Relaxed crystal structures

Ca3LaNi2Co2N4 (P-4), relaxed in r2SCAN:
{"group": "P-4", "cell": {"a": 5.061, "c": 7.131}, "sites": [["La", "1a", 0, 0, 0], ["Ca", "1b", 0, 0, 0.5], ["Ca", "1c", 0.5, 0.5, 0], ["Ca", "1d", 0.5, 0.5, 0.5], ["Co", "2g", 0, 0.5, 0.255], ["Ni", "2g", 0, 0.5, 0.7455], ["N", "4h", 0.2491, 0.2552, 0.2547]]}

Ca3LaNi2Co2N4 (Cmm2), relaxed in r2SCAN:
{"group": "Cmm2", "cell": {"a": 7.149, "b": 7.207, "c": 7.127}, "sites": [["La", "2a", 0, 0, 0], ["Ca", "2a", 0, 0, 0.5077], ["Ca", "2b", 0, 0.5, -0.0001], ["Ca", "2b", 0, 0.5, 0.5122], ["Co", "4c", 0.25, 0.25, 0.2611], ["Ni", "4c", 0.25, 0.25, 0.7511], ["N", "4e", 0, 0.2517, 0.2609], ["N", "4d", 0.2512, 0, 0.7514]]}

Ca5LaCo6N6 (C222), relaxed in r2SCAN:
{"group": "C222", "cell": {"a": 5.046, "b": 15.137, "c": 7.173}, "sites": [["La", "2a", 0, 0, 0], ["Ca", "4g", 0, 0.3297, 0], ["Ca", "2d", 0, 0, 0.5], ["Ca", "4h", 0, 0.3322, 0.5], ["Co", "4j", 0, 0.5, 0.2549], ["Co", "8l", 0.0015, 0.1677, 0.2533], ["N", "8l", 0.2526, 0.0844, 0.2549], ["N", "4k", 0.25, 0.25, 0.7476]]}

Ca5LaCo6N6 (P-4m2), relaxed in r2SCAN:
{"group": "P-4m2", "cell": {"a": 3.559, "c": 21.499}, "sites": [["La", "1a", 0, 0, 0], ["Ca", "2e", 0, 0, 0.1719], ["Ca", "2e", 0, 0, 0.3359], ["Ca", "1d", 0, 0, 0.5], ["Co", "2f", 0.5, 0.5, 0.0881], ["Co", "2f", 0.5, 0.5, 0.2531], ["Co", "2f", 0.5, 0.5, 0.4177], ["N", "2g", 0, 0.5, 0.0891], ["N", "2g", 0, 0.5, 0.7466], ["N", "2g", 0, 0.5, 0.4178]]}

Ca5LaCo6N6 (P21/m), relaxed in r2SCAN:
{"group": "P2_1/m", "cell": {"a": 10.703, "b": 7.137, "c": 7.172, "beta": 90.12}, "sites": [["La", "2e", 0.1691, 0.25, 0.2509], ["Ca", "2e", 0.5029, 0.25, 0.2495], ["Ca", "2e", 0.8312, 0.25, 0.2431], ["Ca", "2e", 0.167, 0.25, 0.751], ["Ca", "2e", 0.502, 0.25, 0.7467], ["Ca", "2e", 0.8322, 0.25, 0.7452], ["Co", "2a", 0, 0, 0], ["Co", "2c", 0, 0, 0.5], ["Co", "4f", 0.336, -0.0007, 0.9985], ["Co", "4f", 0.3341, -0.0026, 0.5039], ["N", "2e", 0.9983, 0.25, 0.9956], ["N", "2e", 0.3365, 0.25, 0.9955], ["N", "2e", 0.6649, 0.25, -0.0011], ["N", "4f", 0.167, 0.9966, 0.5059], ["N", "2d", 0.5, 0, 0.5]]}
